Relaxed point defects in Ba4Ca8F3H21 (P-62m)

Each is one defect in a periodic cell, named by the atoms that it adds and removes. Nearby atoms may have rearranged, and its site needn't be the most stable one. Unless it was free, the lattice is the bulk crystal's, which may come from another functional.

Na in place of one Ca atom (Ba12Ca23F9H63Na, charge +1), loosely relaxed in r2SCAN:
108
Lattice="0 0 11.6548 12.3673 0 0 6.1836 10.7104 0" pbc="T T T"
H 4.78 5.328 0.044
H 11.036 5.254 0.027
H 14.518 6.781 0.004
Ca 9.267 8.907 0.03
H 11.517 9.195 0.044
F 1.729 0.09 0.071
F 11.347 1.649 0.11
Ca 6.205 3.623 0.084
H 8.398 6.821 0.059
Ca 15.396 8.839 0.051
H 2.154 3.585 0.213
Ca 12.313 7.082 0.173
Ba 6.274 0.018 1.922
Ba 12.249 0 1.926
H 12.962 3.142 1.904
H 12.199 3.174 1.858
H 6.617 5.303 1.948
Ba 9.312 5.317 1.949
H 4.408 7.62 1.935
H 10.529 7.721 1.944
H 7.521 8.409 1.945
H 13.75 8.356 1.949
H 3.612 0.112 1.966
H 7.685 2.363 2.004
Ba 15.396 5.34 1.967
H 4.591 3.026 2.052
H 15.746 10.546 2.08
H 12.711 5.758 2.153
H 2.08 3.539 3.65
F 11.329 1.766 3.698
F 1.705 0.165 3.787
H 4.799 5.338 3.847
H 8.396 6.838 3.818
Ca 9.235 8.942 3.849
H 11.455 9.261 3.842
H 5.561 1.512 3.915
Ca 3.353 1.708 3.923
Ca 6.232 3.623 3.869
H 8.5 3.815 3.922
H 14.553 6.808 3.932
Ca 6.17 7.118 3.888
Ca 12.331 7.188 3.902
Ca 15.427 8.862 3.874
F 17.668 9.211 3.892
H 10.973 5.351 3.951
H 14.028 10.568 3.958
Ca 9.096 1.666 4.062
Ca 12.337 3.678 4.343
H 3.519 0.103 5.724
H 7.556 8.357 5.702
Ba 12.374 0.032 5.795
H 9.663 0.071 5.779
H 4.425 2.956 5.762
Ba 3.12 5.318 5.822
H 6.506 5.341 5.772
Ba 9.203 5.419 5.847
H 10.593 7.761 5.784
H 7.579 2.291 5.869
H 13.606 2.466 5.939
H 10.64 3.143 5.94
H 12.776 5.335 5.925
H 4.431 7.598 5.851
H 13.708 8.308 5.882
Ba 12.342 10.64 5.859
Ca 3.07 1.806 7.718
Ca 9.26 1.819 7.73
H 2.246 3.869 7.738
H 10.948 5.426 7.74
F 7.936 10.662 7.75
H 14.117 10.689 7.748
H 5.286 1.458 7.774
F 11.517 1.495 7.752
Ca 6.169 3.51 7.831
Ca 12.351 3.621 7.775
H 8.346 3.902 7.761
H 4.799 5.267 7.792
H 14.664 6.796 7.769
H 8.314 6.878 7.801
Ca 6.096 7.095 7.799
Ca 12.428 7.094 7.797
Ca 9.291 8.87 7.849
Ca 15.445 8.892 7.805
H 11.498 9.139 7.796
F 5.329 9.223 7.771
H 1.519 2.299 9.543
H 10.427 2.986 9.532
H 12.744 5.336 9.465
H 9.639 0.056 9.641
H 7.534 2.305 9.612
Ba 12.369 0.051 9.733
H 4.442 2.966 9.691
Ba 15.414 5.284 9.729
Ba 9.271 5.369 9.72
H 4.436 7.562 9.698
H 13.804 8.345 9.662
Ba 12.392 10.637 9.704
H 6.543 5.329 9.785
H 10.575 7.729 9.776
H 7.547 8.372 9.82
H 9.738 10.67 9.76
Na 12.369 3.579 11.106
Ca 9.189 1.77 11.279
Ca 3.243 1.716 11.386
H 5.459 1.534 11.625
H 8.437 3.823 11.641
Ca 6.163 7.118 11.634
F 17.622 9.214 11.635
H 14.138 10.67 11.61

Na in place of one Ca atom (Ba12Ca23F9H63Na, atomic moments summing to 0.2 μB), loosely relaxed in r2SCAN:
108
Lattice="0 0 11.6548 12.3673 0 0 6.1836 10.7104 0" pbc="T T T"
H 5.356 1.474 0.026
Ca 6.189 3.564 0.012
H 8.412 3.88 0.01
H 4.778 5.3 0.047
H 14.54 6.876 -0.001
Ca 6.157 7.085 0.03
F 17.654 9.199 0.03
H 14.106 10.663 0.022
Ca 3.143 1.828 0.148
Ca 9.238 1.791 0.06
H 11.429 9.073 0.087
Ca 15.425 8.888 0.259
Ba 0.046 0.031 1.936
H 9.658 0.069 1.927
H 7.501 2.336 1.93
H 4.427 3.049 1.935
H 6.619 5.36 1.923
Ba 9.344 5.382 1.929
H 4.478 7.541 1.917
H 3.564 0.18 1.997
H 1.505 2.335 1.99
H 10.397 2.989 1.97
Ba 15.337 5.364 1.951
H 11.963 6.508 1.975
H 11.469 7.183 2.03
H 7.543 8.334 1.989
Ba 12.398 10.645 1.952
H 14.04 8.513 2.211
H 5.359 1.505 3.842
Ca 3.139 1.814 3.795
Ca 9.238 1.823 3.771
Ca 6.193 3.574 3.845
H 8.397 3.893 3.839
H 4.8 5.312 3.81
Ca 6.174 7.092 3.779
H 11.437 9.101 3.823
F 1.733 0.048 3.932
H 7.925 0.033 3.911
F 11.471 1.492 3.896
H 14.565 3.859 3.917
H 11.087 5.384 3.896
H 8.432 6.857 3.877
F 5.319 9.189 3.852
H 14.612 6.812 3.99
Ca 15.443 8.919 4.012
Ca 12.363 3.54 4.114
Ca 9.222 8.942 4.08
Ca 12.432 7.152 4.2
Ba 6.185 0.056 5.828
H 7.556 2.401 5.825
H 4.485 2.918 5.82
H 10.665 3.141 5.813
Ba 3.178 5.285 5.848
H 6.499 5.315 5.784
Ba 9.219 5.343 5.821
H 4.405 7.627 5.817
H 7.624 8.381 5.815
H 9.744 10.59 5.84
Ba 18.513 10.684 5.845
H 13.628 2.408 5.861
H 12.794 5.376 5.897
H 10.647 7.669 5.877
H 13.685 8.389 5.865
H 15.795 10.605 5.865
Ca 12.386 3.607 7.714
H 10.967 5.374 7.729
H 14.623 6.809 7.71
Ca 9.316 8.895 7.705
H 11.544 9.226 7.722
H 7.879 0.05 7.759
H 5.339 1.482 7.815
F 11.464 1.517 7.757
Ca 9.238 1.796 7.84
Ca 6.188 3.534 7.788
H 2.284 3.816 7.77
H 8.386 3.867 7.791
H 4.846 5.288 7.807
H 8.345 6.832 7.753
Ca 6.139 7.097 7.84
Ca 12.375 7.133 7.772
Ca 15.373 8.925 7.75
F 17.633 9.177 7.785
F 7.911 10.701 7.773
Ca 3.115 1.764 7.863
H 13.725 8.349 9.435
H 12.76 5.23 9.484
H 10.504 7.764 9.492
H 13.657 2.376 9.636
H 9.759 10.628 9.639
H 9.599 0.103 9.678
H 7.526 2.351 9.733
H 10.608 3.108 9.674
Ba 9.266 5.379 9.692
Ba 15.457 5.355 9.703
H 4.563 7.531 9.724
H 7.548 8.352 9.694
Ba 12.404 10.659 9.724
Ba 18.497 10.7 9.705
H 4.417 2.971 9.763
H 6.558 5.309 9.763
Na 12.391 7.14 11.189
Ca 12.35 3.593 11.302
Ca 9.261 8.931 11.31
F 1.774 0.028 11.605
F 11.5 1.548 11.645
H 14.528 3.861 11.639
H 11.087 5.367 11.636
H 8.438 6.887 11.649

Na in place of one Ca atom (Ba12Ca23F9H63Na, charge -1), loosely relaxed in r2SCAN:
108
Lattice="0 0 11.6548 12.3673 0 0 6.1836 10.7104 0" pbc="T T T"
F 1.772 0.044 0.015
Ca 6.178 3.582 0.017
H 14.548 6.819 0.002
Ca 9.298 8.913 0.036
Ca 15.438 8.894 0.032
Na 12.373 3.609 0.355
Ba 12.363 0.059 1.942
Ba 9.295 5.348 1.928
Ba 15.428 5.311 1.929
H 6.566 5.374 1.92
H 4.399 7.6 1.886
H 10.639 7.692 1.945
H 7.539 8.358 1.901
H 13.767 8.382 1.936
Ba 12.377 10.708 1.926
H 7.464 2.398 1.975
H 4.479 3.002 1.964
H 9.762 10.552 1.977
H 15.81 10.643 1.978
H 10.432 2.992 2.097
H 1.393 2.356 2.233
H 12.747 5.427 2.182
Ca 9.241 1.845 3.848
H 8.41 6.871 3.846
Ca 9.341 8.912 3.832
F 5.308 9.183 3.842
H 7.912 0.035 3.879
H 5.311 1.482 3.881
Ca 3.08 1.797 3.885
Ca 6.15 3.553 3.864
Ca 12.379 3.593 3.947
H 8.342 3.905 3.892
H 4.821 5.343 3.853
H 10.972 5.373 3.939
H 14.618 6.866 3.885
Ca 6.187 7.109 3.854
Ca 12.388 7.11 3.873
Ca 15.428 8.943 3.858
H 11.569 9.186 3.873
F 7.931 10.664 3.895
F 11.472 1.496 3.951
H 2.26 3.888 3.956
H 3.573 0.015 5.816
H 1.357 2.337 5.811
H 7.541 2.354 5.808
H 4.458 3.008 5.83
H 10.589 3.138 5.847
Ba 3.144 5.396 5.828
H 6.502 5.359 5.829
Ba 9.212 5.395 5.825
H 12.78 5.352 5.838
H 4.45 7.663 5.844
H 10.633 7.72 5.832
H 7.533 8.273 5.832
H 13.725 8.352 5.819
Ba 6.181 10.648 5.83
Ba 12.381 10.705 5.806
H 15.811 10.659 5.847
F 11.528 1.528 7.729
Ca 3.101 1.788 7.704
Ca 12.366 3.635 7.729
H 14.602 3.874 7.704
H 10.961 5.386 7.707
Ca 12.383 7.125 7.727
F 7.948 10.655 7.749
H 7.912 0.028 7.761
H 5.333 1.487 7.764
Ca 9.262 1.836 7.755
Ca 6.158 3.559 7.801
H 8.343 3.896 7.751
H 4.815 5.336 7.805
H 8.401 6.861 7.803
H 14.616 6.879 7.757
Ca 6.176 7.111 7.802
Ca 9.333 8.895 7.812
Ca 15.438 8.945 7.781
F 5.315 9.199 7.827
H 11.552 9.203 7.767
H 12.742 5.518 9.437
H 1.63 2.24 9.509
H 10.321 2.942 9.545
H 9.631 0.002 9.673
Ba 12.393 0.065 9.718
H 7.474 2.384 9.701
H 4.474 3.015 9.687
Ba 9.308 5.345 9.719
Ba 15.412 5.327 9.713
H 6.576 5.378 9.722
H 10.637 7.709 9.698
H 7.55 8.365 9.748
H 13.769 8.377 9.724
H 9.77 10.67 9.719
Ba 12.388 10.702 9.704
H 4.415 7.592 9.753
Ca 3.116 1.827 11.454
Ca 9.308 1.855 11.546
H 7.956 0.041 11.649
H 5.33 1.507 11.637
F 11.505 1.571 11.649
H 4.8 5.322 11.645
Ca 6.169 7.123 11.643
Ca 12.351 7.105 11.589
H 11.541 9.186 11.648
F 17.676 9.233 11.647
H 2.205 3.819 11.652
H 8.386 3.873 11.652
H 11.027 5.355 11.652
H 8.415 6.844 11.653
